Relaxed structures from a DFT study of an adlayer of atomic Si on Mo(111)

They can include metastable forms and reference structures, such as a clean host or a free molecule. Learned potentials proposed many of the starting structures, and made any amorphous part.

A slab (Mo84Si10), relaxed in rev-vdW-DF2 with the first 42 atoms held:
94
Lattice="11.7814 0 0 -5.8907 10.203 0 0 0 27.5" pbc="T T F"
Mo 9.257 0.486 6
Mo 1.683 1.943 6
Mo 5.891 3.401 6
Mo -1.683 4.859 6
Mo 2.525 6.316 6
Mo 6.732 7.774 6
Mo -0.841 9.231 6
Mo 6.732 0.972 6.909
Mo -0.841 2.429 6.909
Mo 3.366 3.887 6.909
Mo 7.574 5.344 6.909
Mo 0 6.802 6.909
Mo 4.208 8.26 6.909
Mo -3.366 9.717 6.909
Mo 0 0 7.818
Mo 4.208 1.458 7.818
Mo 8.415 2.915 7.818
Mo 0.842 4.373 7.818
Mo 5.049 5.83 7.818
Mo -2.525 7.288 7.818
Mo 1.683 8.745 7.818
Mo 9.257 0.486 8.727
Mo 1.683 1.943 8.727
Mo 5.891 3.401 8.727
Mo -1.683 4.859 8.727
Mo 2.525 6.316 8.727
Mo 6.732 7.774 8.727
Mo -0.841 9.231 8.727
Mo 6.732 0.972 9.636
Mo -0.841 2.429 9.636
Mo 3.366 3.887 9.636
Mo 7.574 5.344 9.636
Mo 0 6.802 9.636
Mo 4.208 8.26 9.636
Mo -3.366 9.717 9.636
Mo 0 0 10.545
Mo 4.208 1.458 10.545
Mo 8.415 2.915 10.545
Mo 0.842 4.373 10.545
Mo 5.049 5.83 10.545
Mo -2.525 7.288 10.545
Mo 1.683 8.745 10.545
Mo 9.256 0.486 11.456
Mo 1.686 1.949 11.476
Mo 5.881 3.389 11.461
Mo -1.677 4.861 11.45
Mo 2.527 6.317 11.46
Mo 6.727 7.775 11.454
Mo -0.838 9.24 11.478
Mo 7.563 5.336 12.329
Mo 6.723 0.96 12.403
Mo -0.842 2.432 12.393
Mo 3.364 3.874 12.399
Mo 0 6.806 12.391
Mo 4.217 8.259 12.385
Mo -3.369 9.713 12.364
Mo 0.004 0.008 13.318
Mo 8.419 2.898 13.301
Mo 0.844 4.386 13.324
Mo 5.04 5.823 13.32
Mo -2.522 7.303 13.3
Mo 1.693 8.751 13.32
Mo 4.187 1.434 13.379
Mo 9.268 0.495 14.072
Mo 1.657 1.948 14.141
Mo 5.869 3.36 14.098
Mo -1.688 4.875 14.084
Mo 2.539 6.324 14.068
Mo 6.739 7.777 14.097
Mo -0.854 9.205 14.158
Mo 7.578 5.325 14.987
Mo 6.748 0.999 15.249
Mo -0.854 2.463 15.249
Mo -0.012 6.851 15.226
Mo -3.402 9.671 15.171
Mo 3.396 3.908 15.259
Mo 4.263 8.245 15.256
Mo 1.772 8.739 15.844
Mo 11.748 0.038 15.942
Mo 8.383 2.97 15.897
Mo 0.831 4.479 15.85
Mo 5.13 5.785 15.914
Mo 4.113 1.35 15.993
Mo -2.608 7.204 16.008
Si 9.249 0.553 16.598
Si 5.815 3.288 16.633
Si -1.656 4.837 16.631
Si 2.608 6.34 16.59
Si 6.689 7.784 16.627
Si 1.676 2.351 16.695
Si -0.422 9.323 16.719
Si 7.631 5.17 17.532
Si 1.741 0.299 17.707
Si -2.46 9.024 17.718

A slab (Mo84Si14), relaxed in rev-vdW-DF2 with the first 42 atoms held:
98
Lattice="11.7814 0 0 -5.8907 10.203 0 0 0 27.5" pbc="T T F"
Mo 9.257 0.486 6
Mo 1.683 1.943 6
Mo 5.891 3.401 6
Mo -1.683 4.859 6
Mo 2.525 6.316 6
Mo 6.732 7.774 6
Mo -0.841 9.231 6
Mo 6.732 0.972 6.909
Mo -0.841 2.429 6.909
Mo 3.366 3.887 6.909
Mo 7.574 5.344 6.909
Mo 0 6.802 6.909
Mo 4.208 8.26 6.909
Mo -3.366 9.717 6.909
Mo 0 0 7.818
Mo 4.208 1.458 7.818
Mo 8.415 2.915 7.818
Mo 0.842 4.373 7.818
Mo 5.049 5.83 7.818
Mo -2.525 7.288 7.818
Mo 1.683 8.745 7.818
Mo 9.257 0.486 8.727
Mo 1.683 1.943 8.727
Mo 5.891 3.401 8.727
Mo -1.683 4.859 8.727
Mo 2.525 6.316 8.727
Mo 6.732 7.774 8.727
Mo -0.841 9.231 8.727
Mo 6.732 0.972 9.636
Mo -0.841 2.429 9.636
Mo 3.366 3.887 9.636
Mo 7.574 5.344 9.636
Mo 0 6.802 9.636
Mo 4.208 8.26 9.636
Mo -3.366 9.717 9.636
Mo 0 0 10.545
Mo 4.208 1.458 10.545
Mo 8.415 2.915 10.545
Mo 0.842 4.373 10.545
Mo 5.049 5.83 10.545
Mo -2.525 7.288 10.545
Mo 1.683 8.745 10.545
Mo 9.254 0.493 11.448
Mo 2.519 6.319 11.447
Mo 1.691 1.942 11.456
Mo 5.893 3.404 11.492
Mo -1.687 4.863 11.463
Mo 6.738 7.771 11.494
Mo -0.852 9.233 11.466
Mo 6.722 0.985 12.36
Mo -0.847 2.424 12.393
Mo 3.375 3.895 12.36
Mo 7.571 5.344 12.371
Mo -0.012 6.8 12.396
Mo 4.202 8.26 12.353
Mo -3.366 9.718 12.365
Mo 4.212 1.474 13.329
Mo 8.403 2.909 13.308
Mo 0.848 4.362 13.28
Mo 5.065 5.823 13.312
Mo -2.538 7.283 13.347
Mo 1.663 8.746 13.27
Mo -5.875 10.191 13.293
Mo 9.252 0.496 14.106
Mo 1.683 1.946 14.115
Mo -1.681 4.838 14.13
Mo 2.525 6.327 14.082
Mo -0.849 9.237 14.144
Mo 6.735 7.77 14.193
Mo 5.893 3.416 14.251
Mo 6.716 0.953 15.092
Mo 3.365 3.911 15.122
Mo 7.589 5.305 15.113
Mo 4.183 8.278 15.056
Mo -3.333 9.755 15.114
Mo -0.821 2.442 15.187
Mo 0.016 6.776 15.181
Mo 0.89 4.352 15.898
Mo 1.701 8.776 15.906
Mo 5.827 10.143 15.931
Mo 4.139 1.51 16.023
Mo 8.477 2.934 15.967
Mo 4.954 5.966 15.978
Mo -2.528 7.269 15.976
Si 2.439 6.388 16.616
Si 9.371 0.542 16.655
Si 1.467 1.744 16.662
Si -1.382 4.912 16.703
Si -0.634 8.916 16.697
Si 6.365 2.387 17.186
Si 6.988 6.541 17.282
Si -4.331 8.829 17.309
Si 4.704 3.956 17.408
Si 4.927 8.164 17.581
Si 7.244 0.293 17.783
Si 2.472 3.533 17.753
Si 8.325 4.75 17.764
Si -2.379 9.952 17.815

A slab (Mo84Si14), relaxed in rev-vdW-DF2 with the first 42 atoms held:
98
Lattice="11.7814 0 0 -5.8907 10.203 0 0 0 27.5" pbc="T T F"
Mo 9.257 0.486 6
Mo 1.683 1.943 6
Mo 5.891 3.401 6
Mo -1.683 4.859 6
Mo 2.525 6.316 6
Mo 6.732 7.774 6
Mo -0.841 9.231 6
Mo 6.732 0.972 6.909
Mo -0.841 2.429 6.909
Mo 3.366 3.887 6.909
Mo 7.574 5.344 6.909
Mo 0 6.802 6.909
Mo 4.208 8.26 6.909
Mo -3.366 9.717 6.909
Mo 0 0 7.818
Mo 4.208 1.458 7.818
Mo 8.415 2.915 7.818
Mo 0.842 4.373 7.818
Mo 5.049 5.83 7.818
Mo -2.525 7.288 7.818
Mo 1.683 8.745 7.818
Mo 9.257 0.486 8.727
Mo 1.683 1.943 8.727
Mo 5.891 3.401 8.727
Mo -1.683 4.859 8.727
Mo 2.525 6.316 8.727
Mo 6.732 7.774 8.727
Mo -0.841 9.231 8.727
Mo 6.732 0.972 9.636
Mo -0.841 2.429 9.636
Mo 3.366 3.887 9.636
Mo 7.574 5.344 9.636
Mo 0 6.802 9.636
Mo 4.208 8.26 9.636
Mo -3.366 9.717 9.636
Mo 0 0 10.545
Mo 4.208 1.458 10.545
Mo 8.415 2.915 10.545
Mo 0.842 4.373 10.545
Mo 5.049 5.83 10.545
Mo -2.525 7.288 10.545
Mo 1.683 8.745 10.545
Mo 9.249 0.482 11.456
Mo 1.69 1.934 11.494
Mo 5.886 3.404 11.454
Mo -1.68 4.864 11.451
Mo 2.521 6.315 11.456
Mo 6.735 7.779 11.454
Mo -0.84 9.231 11.509
Mo 4.206 8.255 12.347
Mo 6.732 0.975 12.386
Mo -0.842 2.422 12.362
Mo 3.371 3.88 12.365
Mo 7.567 5.355 12.389
Mo 0.005 6.788 12.372
Mo -3.359 9.71 12.374
Mo 11.767 0.003 13.299
Mo 4.199 1.444 13.331
Mo 8.413 2.932 13.266
Mo 0.854 4.337 13.303
Mo 5.05 5.837 13.299
Mo -2.522 7.3 13.315
Mo 1.666 8.746 13.327
Mo 9.254 0.476 14.126
Mo 5.89 3.422 14.103
Mo -1.705 4.854 14.108
Mo 2.535 6.32 14.132
Mo 6.725 7.779 14.119
Mo 1.682 1.934 14.207
Mo -0.82 9.229 14.248
Mo 0.015 6.749 15.027
Mo 6.771 1.037 15.068
Mo -0.888 2.435 15.08
Mo 3.407 3.907 15.123
Mo 4.208 8.239 15.066
Mo -3.409 9.724 15.067
Mo 7.566 5.354 15.209
Mo 8.401 2.946 15.906
Mo 0.84 4.338 15.929
Mo 4.24 1.453 15.998
Mo 5.015 5.861 15.976
Mo -2.516 7.258 15.963
Mo 5.862 10.142 16.009
Mo 1.745 8.781 16.101
Si 5.938 3.433 16.638
Si 9.281 0.55 16.67
Si -1.672 5.005 16.66
Si 2.314 6.41 16.667
Si 6.748 7.719 16.665
Si 5.969 0.055 17.257
Si 0.282 2.151 17.289
Si 2.568 2.817 17.308
Si -0.275 7.726 17.34
Si -2.101 9.338 17.278
Si 1.927 0.384 17.607
Si 4.238 8.495 17.612
Si 10.002 2.991 17.895
Si 3.587 4.835 17.856

A slab (Mo84Si14), relaxed in rev-vdW-DF2 with the first 42 atoms held:
98
Lattice="11.7814 0 0 -5.8907 10.203 0 0 0 27.5" pbc="T T F"
Mo 9.257 0.486 6
Mo 1.683 1.943 6
Mo 5.891 3.401 6
Mo -1.683 4.859 6
Mo 2.525 6.316 6
Mo 6.732 7.774 6
Mo -0.841 9.231 6
Mo 6.732 0.972 6.909
Mo -0.841 2.429 6.909
Mo 3.366 3.887 6.909
Mo 7.574 5.344 6.909
Mo 0 6.802 6.909
Mo 4.208 8.26 6.909
Mo -3.366 9.717 6.909
Mo 0 0 7.818
Mo 4.208 1.458 7.818
Mo 8.415 2.915 7.818
Mo 0.842 4.373 7.818
Mo 5.049 5.83 7.818
Mo -2.525 7.288 7.818
Mo 1.683 8.745 7.818
Mo 9.257 0.486 8.727
Mo 1.683 1.943 8.727
Mo 5.891 3.401 8.727
Mo -1.683 4.859 8.727
Mo 2.525 6.316 8.727
Mo 6.732 7.774 8.727
Mo -0.841 9.231 8.727
Mo 6.732 0.972 9.636
Mo -0.841 2.429 9.636
Mo 3.366 3.887 9.636
Mo 7.574 5.344 9.636
Mo 0 6.802 9.636
Mo 4.208 8.26 9.636
Mo -3.366 9.717 9.636
Mo 0 0 10.545
Mo 4.208 1.458 10.545
Mo 8.415 2.915 10.545
Mo 0.842 4.373 10.545
Mo 5.049 5.83 10.545
Mo -2.525 7.288 10.545
Mo 1.683 8.745 10.545
Mo 9.25 0.496 11.447
Mo 2.519 6.32 11.444
Mo 1.692 1.942 11.457
Mo 5.892 3.4 11.493
Mo -1.687 4.865 11.464
Mo 6.745 7.769 11.488
Mo -0.852 9.233 11.467
Mo 4.213 8.263 12.321
Mo 6.719 0.984 12.361
Mo -0.85 2.427 12.393
Mo 3.375 3.894 12.36
Mo 7.57 5.344 12.371
Mo -0.015 6.805 12.402
Mo -3.369 9.714 12.367
Mo 4.208 1.469 13.335
Mo 8.399 2.913 13.313
Mo 0.848 4.363 13.28
Mo 5.065 5.818 13.299
Mo 1.662 8.752 13.275
Mo -5.878 10.192 13.285
Mo -2.534 7.283 13.354
Mo 9.244 0.499 14.11
Mo 1.674 1.94 14.117
Mo -1.682 4.843 14.13
Mo 2.523 6.331 14.081
Mo 6.735 7.763 14.207
Mo -0.854 9.238 14.152
Mo 5.891 3.414 14.257
Mo 4.19 8.267 14.98
Mo 6.713 0.945 15.096
Mo 3.365 3.906 15.117
Mo 7.584 5.323 15.124
Mo -3.352 9.743 15.123
Mo -0.82 2.444 15.188
Mo 0.021 6.784 15.191
Mo 0.89 4.358 15.901
Mo 1.745 8.78 15.937
Mo 5.803 10.13 15.935
Mo 4.125 1.496 16.025
Mo 8.475 2.952 15.971
Mo 4.938 5.954 15.969
Mo -2.53 7.276 15.989
Si 2.45 6.36 16.628
Si 9.397 0.59 16.681
Si 1.451 1.72 16.654
Si -1.388 4.906 16.698
Si -0.597 8.923 16.696
Si 6.343 2.431 17.149
Si 6.906 6.563 17.323
Si 4.677 3.972 17.43
Si -4.405 8.826 17.352
Si 4.155 8.149 17.49
Si 2.46 3.499 17.741
Si 8.315 4.809 17.737
Si 7.276 0.374 17.789
Si -2.397 9.878 17.773

A slab (Mo84Si14), relaxed in rev-vdW-DF2 with the first 42 atoms held:
98
Lattice="11.7814 0 0 -5.8907 10.203 0 0 0 27.5" pbc="T T F"
Mo 9.257 0.486 6
Mo 1.683 1.943 6
Mo 5.891 3.401 6
Mo -1.683 4.859 6
Mo 2.525 6.316 6
Mo 6.732 7.774 6
Mo -0.841 9.231 6
Mo 6.732 0.972 6.909
Mo -0.841 2.429 6.909
Mo 3.366 3.887 6.909
Mo 7.574 5.344 6.909
Mo 0 6.802 6.909
Mo 4.208 8.26 6.909
Mo -3.366 9.717 6.909
Mo 0 0 7.818
Mo 4.208 1.458 7.818
Mo 8.415 2.915 7.818
Mo 0.842 4.373 7.818
Mo 5.049 5.83 7.818
Mo -2.525 7.288 7.818
Mo 1.683 8.745 7.818
Mo 9.257 0.486 8.727
Mo 1.683 1.943 8.727
Mo 5.891 3.401 8.727
Mo -1.683 4.859 8.727
Mo 2.525 6.316 8.727
Mo 6.732 7.774 8.727
Mo -0.841 9.231 8.727
Mo 6.732 0.972 9.636
Mo -0.841 2.429 9.636
Mo 3.366 3.887 9.636
Mo 7.574 5.344 9.636
Mo 0 6.802 9.636
Mo 4.208 8.26 9.636
Mo -3.366 9.717 9.636
Mo 0 0 10.545
Mo 4.208 1.458 10.545
Mo 8.415 2.915 10.545
Mo 0.842 4.373 10.545
Mo 5.049 5.83 10.545
Mo -2.525 7.288 10.545
Mo 1.683 8.745 10.545
Mo 9.263 0.489 11.457
Mo 1.68 1.942 11.456
Mo 5.893 3.407 11.455
Mo -1.681 4.857 11.466
Mo 2.526 6.319 11.459
Mo 6.73 7.772 11.507
Mo -0.846 9.224 11.451
Mo 6.727 0.984 12.343
Mo -0.831 2.419 12.404
Mo 3.37 3.892 12.35
Mo 7.568 5.333 12.38
Mo -0.003 6.793 12.399
Mo 4.202 8.266 12.387
Mo -3.368 9.702 12.359
Mo 4.199 1.456 13.276
Mo 8.429 2.914 13.288
Mo 0.846 4.375 13.306
Mo 5.053 5.846 13.329
Mo -2.533 7.268 13.324
Mo 1.666 8.754 13.284
Mo -5.878 10.199 13.33
Mo 9.268 0.515 14.119
Mo 1.704 1.94 14.125
Mo -1.681 4.824 14.142
Mo 2.528 6.333 14.115
Mo -0.836 9.219 14.097
Mo 5.889 3.42 14.151
Mo 6.716 7.764 14.221
Mo 6.692 1.017 15.023
Mo 3.382 3.863 15.068
Mo 7.585 5.279 15.109
Mo 4.144 8.311 15.109
Mo -3.312 9.721 15.085
Mo -0.848 2.451 15.222
Mo 0.018 6.831 15.224
Mo 0.942 4.412 15.907
Mo -2.518 7.217 15.913
Mo 1.657 8.868 15.94
Mo 4.207 1.426 15.955
Mo 8.364 2.852 16.03
Mo 4.917 5.893 16.049
Mo -5.831 10.179 15.982
Si -0.896 9.158 16.635
Si 9.509 0.526 16.664
Si 1.522 2.101 16.672
Si 5.622 3.511 16.7
Si -1.377 4.861 16.701
Si 2.357 6.555 16.686
Si 7.051 6.36 17.326
Si -4.136 8.664 17.252
Si 5.236 8.119 17.446
Si 7.299 0.719 17.496
Si 3.143 4.417 17.606
Si 2.782 0.458 17.83
Si 8.456 4.634 17.959
Si 6.931 2.793 18.52

A slab (Mo84Si17), relaxed in rev-vdW-DF2 with the first 42 atoms held:
101
Lattice="11.7814 0 0 -5.8907 10.203 0 0 0 27.5" pbc="T T F"
Mo 9.257 0.486 6
Mo 1.683 1.943 6
Mo 5.891 3.401 6
Mo -1.683 4.859 6
Mo 2.525 6.316 6
Mo 6.732 7.774 6
Mo -0.841 9.231 6
Mo 6.732 0.972 6.909
Mo -0.841 2.429 6.909
Mo 3.366 3.887 6.909
Mo 7.574 5.344 6.909
Mo 0 6.802 6.909
Mo 4.208 8.26 6.909
Mo -3.366 9.717 6.909
Mo 0 0 7.818
Mo 4.208 1.458 7.818
Mo 8.415 2.915 7.818
Mo 0.842 4.373 7.818
Mo 5.049 5.83 7.818
Mo -2.525 7.288 7.818
Mo 1.683 8.745 7.818
Mo 9.257 0.486 8.727
Mo 1.683 1.943 8.727
Mo 5.891 3.401 8.727
Mo -1.683 4.859 8.727
Mo 2.525 6.316 8.727
Mo 6.732 7.774 8.727
Mo -0.841 9.231 8.727
Mo 6.732 0.972 9.636
Mo -0.841 2.429 9.636
Mo 3.366 3.887 9.636
Mo 7.574 5.344 9.636
Mo 0 6.802 9.636
Mo 4.208 8.26 9.636
Mo -3.366 9.717 9.636
Mo 0 0 10.545
Mo 4.208 1.458 10.545
Mo 8.415 2.915 10.545
Mo 0.842 4.373 10.545
Mo 5.049 5.83 10.545
Mo -2.525 7.288 10.545
Mo 1.683 8.745 10.545
Mo 5.882 3.395 11.448
Mo 9.258 0.488 11.454
Mo 1.69 1.95 11.497
Mo -1.679 4.859 11.46
Mo 2.522 6.31 11.487
Mo 6.739 7.779 11.451
Mo -0.847 9.231 11.494
Mo 7.572 5.35 12.341
Mo 4.213 8.263 12.35
Mo 6.731 0.958 12.359
Mo -0.845 2.438 12.375
Mo 3.366 3.881 12.368
Mo 0.003 6.801 12.371
Mo -3.357 9.71 12.376
Mo 0.017 0.023 13.279
Mo 4.203 1.435 13.341
Mo 8.394 2.917 13.283
Mo 0.844 4.378 13.336
Mo 5.039 5.83 13.286
Mo -2.515 7.282 13.311
Mo 1.666 8.73 13.298
Mo 9.265 0.491 14.111
Mo 5.883 3.402 14.107
Mo -1.689 4.87 14.144
Mo 6.735 7.779 14.122
Mo 1.672 1.934 14.211
Mo 2.524 6.322 14.189
Mo -0.826 9.214 14.248
Mo 4.255 8.292 15.03
Mo 6.751 0.966 15.102
Mo -0.879 2.433 15.07
Mo 3.358 3.883 15.071
Mo 7.562 5.328 15.056
Mo -0.027 6.808 15.117
Mo -3.371 9.691 15.088
Mo 8.317 2.934 15.947
Mo 4.25 1.432 15.989
Mo 0.842 4.378 15.995
Mo 5.076 5.888 15.966
Mo -2.578 7.192 16.005
Mo 1.818 8.743 15.964
Mo -0.004 0.015 16.057
Si 5.724 3.598 16.643
Si 9.17 0.532 16.652
Si -1.727 4.504 16.729
Si 6.766 7.774 16.681
Si 1.38 6.669 17.288
Si 0.091 9.92 17.283
Si 0.261 2.298 17.366
Si 2.664 2.882 17.417
Si 3.789 7.762 17.445
Si -2.089 9.189 17.424
Si 2.083 0.51 17.466
Si 3.18 5.133 17.485
Si 7.474 5.475 17.629
Si 6.756 1.863 17.774
Si -0.864 6.397 17.76
Si 10.599 0.824 18.509
Si 5.644 8.845 18.544

A slab (Mo84Si17), relaxed in rev-vdW-DF2 with the first 42 atoms held:
101
Lattice="11.7814 0 0 -5.8907 10.203 0 0 0 27.5" pbc="T T F"
Mo 9.257 0.486 6
Mo 1.683 1.943 6
Mo 5.891 3.401 6
Mo -1.683 4.859 6
Mo 2.525 6.316 6
Mo 6.732 7.774 6
Mo -0.841 9.231 6
Mo 6.732 0.972 6.909
Mo -0.841 2.429 6.909
Mo 3.366 3.887 6.909
Mo 7.574 5.344 6.909
Mo 0 6.802 6.909
Mo 4.208 8.26 6.909
Mo -3.366 9.717 6.909
Mo 0 0 7.818
Mo 4.208 1.458 7.818
Mo 8.415 2.915 7.818
Mo 0.842 4.373 7.818
Mo 5.049 5.83 7.818
Mo -2.525 7.288 7.818
Mo 1.683 8.745 7.818
Mo 9.257 0.486 8.727
Mo 1.683 1.943 8.727
Mo 5.891 3.401 8.727
Mo -1.683 4.859 8.727
Mo 2.525 6.316 8.727
Mo 6.732 7.774 8.727
Mo -0.841 9.231 8.727
Mo 6.732 0.972 9.636
Mo -0.841 2.429 9.636
Mo 3.366 3.887 9.636
Mo 7.574 5.344 9.636
Mo 0 6.802 9.636
Mo 4.208 8.26 9.636
Mo -3.366 9.717 9.636
Mo 0 0 10.545
Mo 4.208 1.458 10.545
Mo 8.415 2.915 10.545
Mo 0.842 4.373 10.545
Mo 5.049 5.83 10.545
Mo -2.525 7.288 10.545
Mo 1.683 8.745 10.545
Mo 5.891 3.388 11.45
Mo 2.51 6.318 11.45
Mo 6.741 7.784 11.449
Mo 9.257 0.489 11.462
Mo 1.686 1.948 11.5
Mo -1.68 4.855 11.492
Mo -0.837 9.231 11.496
Mo 7.581 5.346 12.343
Mo 4.21 8.267 12.341
Mo 6.735 0.962 12.367
Mo -0.852 2.43 12.377
Mo 3.364 3.883 12.363
Mo -0.004 6.8 12.372
Mo -3.361 9.708 12.37
Mo 5.051 5.833 13.233
Mo 0.004 0.018 13.31
Mo 4.208 1.433 13.333
Mo 8.416 2.911 13.311
Mo 0.82 4.369 13.33
Mo -2.502 7.278 13.308
Mo 1.681 8.75 13.316
Mo 9.262 0.489 14.142
Mo 5.887 3.402 14.11
Mo 2.541 6.323 14.106
Mo 6.729 7.776 14.105
Mo 1.675 1.948 14.207
Mo -1.7 4.868 14.222
Mo -0.833 9.212 14.252
Mo 3.358 3.879 15.046
Mo 7.552 5.318 15.043
Mo 6.755 0.968 15.104
Mo -0.874 2.455 15.103
Mo 0.023 6.839 15.12
Mo 4.245 8.238 15.08
Mo -3.374 9.707 15.079
Mo 11.743 0.035 16.031
Mo 4.206 1.427 15.981
Mo 0.809 4.386 15.964
Mo 5.097 5.862 15.966
Mo -2.657 7.242 15.977
Mo 1.833 8.694 16.027
Mo 8.311 2.93 16.056
Si 5.737 3.485 16.627
Si 2.666 6.156 16.612
Si 9.226 0.626 16.687
Si 6.715 7.911 16.669
Si -0.048 9.856 17.152
Si 2.615 3.038 17.339
Si -1.055 5.875 17.271
Si 2.096 0.587 17.425
Si 0.262 2.202 17.464
Si -1.533 3.615 17.515
Si 7.691 5.593 17.543
Si -2.207 9.149 17.537
Si 4.193 8.745 17.609
Si 6.789 1.722 17.809
Si 0.867 7.071 17.796
Si 4.217 4.832 18.156
Si 5.692 6.757 18.591

A slab (Mo84Si21), relaxed in rev-vdW-DF2 with the first 42 atoms held:
105
Lattice="11.7814 0 0 -5.8907 10.203 0 0 0 27.5" pbc="T T F"
Mo 9.257 0.486 6
Mo 1.683 1.943 6
Mo 5.891 3.401 6
Mo -1.683 4.859 6
Mo 2.525 6.316 6
Mo 6.732 7.774 6
Mo -0.841 9.231 6
Mo 6.732 0.972 6.909
Mo -0.841 2.429 6.909
Mo 3.366 3.887 6.909
Mo 7.574 5.344 6.909
Mo 0 6.802 6.909
Mo 4.208 8.26 6.909
Mo -3.366 9.717 6.909
Mo 0 0 7.818
Mo 4.208 1.458 7.818
Mo 8.415 2.915 7.818
Mo 0.842 4.373 7.818
Mo 5.049 5.83 7.818
Mo -2.525 7.288 7.818
Mo 1.683 8.745 7.818
Mo 9.257 0.486 8.727
Mo 1.683 1.943 8.727
Mo 5.891 3.401 8.727
Mo -1.683 4.859 8.727
Mo 2.525 6.316 8.727
Mo 6.732 7.774 8.727
Mo -0.841 9.231 8.727
Mo 6.732 0.972 9.636
Mo -0.841 2.429 9.636
Mo 3.366 3.887 9.636
Mo 7.574 5.344 9.636
Mo 0 6.802 9.636
Mo 4.208 8.26 9.636
Mo -3.366 9.717 9.636
Mo 0 0 10.545
Mo 4.208 1.458 10.545
Mo 8.415 2.915 10.545
Mo 0.842 4.373 10.545
Mo 5.049 5.83 10.545
Mo -2.525 7.288 10.545
Mo 1.683 8.745 10.545
Mo 5.892 3.399 11.449
Mo 9.27 0.485 11.46
Mo 1.682 1.946 11.51
Mo -1.671 4.858 11.469
Mo 2.511 6.313 11.459
Mo 6.741 7.784 11.464
Mo -0.848 9.23 11.471
Mo 6.732 0.969 12.323
Mo 3.361 3.888 12.345
Mo -0.835 2.431 12.385
Mo 7.576 5.351 12.385
Mo -0.008 6.8 12.371
Mo 4.21 8.262 12.392
Mo -3.368 9.709 12.394
Mo 0.019 0.018 13.322
Mo 4.191 1.448 13.315
Mo 8.428 2.925 13.267
Mo 0.835 4.364 13.349
Mo 5.052 5.838 13.253
Mo -2.518 7.282 13.305
Mo 1.671 8.737 13.295
Mo 9.27 0.49 14.1
Mo 5.905 3.411 14.074
Mo 2.518 6.325 14.11
Mo 6.725 7.773 14.118
Mo -0.852 9.231 14.146
Mo -1.693 4.867 14.151
Mo 1.688 1.944 14.256
Mo 6.775 0.99 14.989
Mo 3.361 3.879 15.003
Mo -0.849 2.454 15.122
Mo 4.197 8.291 15.133
Mo -3.372 9.72 15.146
Mo 7.589 5.345 15.197
Mo -0.044 6.781 15.161
Mo 4.352 1.476 16.045
Mo 8.35 2.883 16.018
Mo 5.044 5.794 15.958
Mo 1.61 8.737 16.022
Mo 11.728 0.029 16.096
Mo -2.61 7.281 16.069
Mo 0.942 4.457 16.152
Si 5.858 3.426 16.549
Si 9.176 0.406 16.57
Si 2.685 6.382 16.608
Si 6.587 7.684 16.579
Si -1.571 4.655 16.662
Si -0.901 9.126 16.682
Si 2.23 0.98 17.26
Si 6.515 0.666 17.493
Si 0.329 2.351 17.468
Si 3.268 3.48 17.487
Si 0.523 6.712 17.715
Si -3.615 8.936 18.019
Si 4.574 7.012 18.218
Si 7.526 4.072 18.269
Si -2.682 5.839 18.27
Si 10.609 0.843 18.503
Si 5.105 4.727 18.548
Si 2.371 8.075 18.465
Si 8.333 1.857 18.555
Si -1.534 7.846 18.735
Si 5.882 8.965 18.663

A slab (Mo84Si21), relaxed in rev-vdW-DF2 with the first 42 atoms held:
105
Lattice="11.7814 0 0 -5.8907 10.203 0 0 0 27.5" pbc="T T F"
Mo 9.257 0.486 6
Mo 1.683 1.943 6
Mo 5.891 3.401 6
Mo -1.683 4.859 6
Mo 2.525 6.316 6
Mo 6.732 7.774 6
Mo -0.841 9.231 6
Mo 6.732 0.972 6.909
Mo -0.841 2.429 6.909
Mo 3.366 3.887 6.909
Mo 7.574 5.344 6.909
Mo 0 6.802 6.909
Mo 4.208 8.26 6.909
Mo -3.366 9.717 6.909
Mo 0 0 7.818
Mo 4.208 1.458 7.818
Mo 8.415 2.915 7.818
Mo 0.842 4.373 7.818
Mo 5.049 5.83 7.818
Mo -2.525 7.288 7.818
Mo 1.683 8.745 7.818
Mo 9.257 0.486 8.727
Mo 1.683 1.943 8.727
Mo 5.891 3.401 8.727
Mo -1.683 4.859 8.727
Mo 2.525 6.316 8.727
Mo 6.732 7.774 8.727
Mo -0.841 9.231 8.727
Mo 6.732 0.972 9.636
Mo -0.841 2.429 9.636
Mo 3.366 3.887 9.636
Mo 7.574 5.344 9.636
Mo 0 6.802 9.636
Mo 4.208 8.26 9.636
Mo -3.366 9.717 9.636
Mo 0 0 10.545
Mo 4.208 1.458 10.545
Mo 8.415 2.915 10.545
Mo 0.842 4.373 10.545
Mo 5.049 5.83 10.545
Mo -2.525 7.288 10.545
Mo 1.683 8.745 10.545
Mo -1.695 4.858 11.45
Mo 9.261 0.482 11.502
Mo 1.678 1.933 11.456
Mo 5.895 3.393 11.461
Mo 2.535 6.331 11.458
Mo 6.735 7.775 11.468
Mo -0.84 9.24 11.474
Mo 0.002 6.808 12.333
Mo 6.729 0.966 12.385
Mo -0.842 2.423 12.374
Mo 3.365 3.886 12.352
Mo 7.578 5.335 12.399
Mo 4.22 8.259 12.382
Mo -3.368 9.715 12.374
Mo 0.84 4.388 13.241
Mo 4.188 1.462 13.313
Mo 8.418 2.889 13.304
Mo 5.059 5.813 13.279
Mo -2.523 7.288 13.289
Mo 1.696 8.768 13.32
Mo 5.881 10.199 13.332
Mo 1.677 1.97 14.085
Mo 5.895 3.397 14.111
Mo -1.687 4.858 14.094
Mo 2.542 6.322 14.133
Mo 6.749 7.76 14.148
Mo 9.266 0.491 14.222
Mo -0.847 9.239 14.161
Mo 0 6.816 15.001
Mo 6.687 0.989 15.125
Mo -0.82 2.454 15.124
Mo 3.323 3.931 15.117
Mo 4.239 8.236 15.087
Mo -3.367 9.69 15.125
Mo 7.592 5.351 15.153
Mo 0.099 0.043 16.05
Mo 0.808 4.504 15.989
Mo 5.027 5.729 16.034
Mo 1.686 8.741 16.015
Mo 4.11 1.542 16.072
Mo 8.461 2.865 16.107
Mo -2.448 7.285 16.076
Si 1.581 2.175 16.546
Si 6.01 3.33 16.592
Si -1.711 4.789 16.556
Si 2.493 6.334 16.703
Si 6.646 7.666 16.663
Si -0.907 9.501 16.718
Si 3.915 9.31 17.344
Si 7.811 0.633 17.4
Si 10.34 1.529 17.528
Si 0.028 7.447 17.453
Si 2.497 0.122 17.663
Si 3.851 3.626 17.717
Si 7.772 4.206 18.234
Si 4.317 7.042 18.161
Si -0.163 5.296 18.401
Si -3.635 8.075 18.403
Si 1.529 3.655 18.52
Si -2.499 6.011 18.54
Si 5.511 4.963 18.671
Si 0.746 1.353 18.778
Si 8.575 2.109 19.031
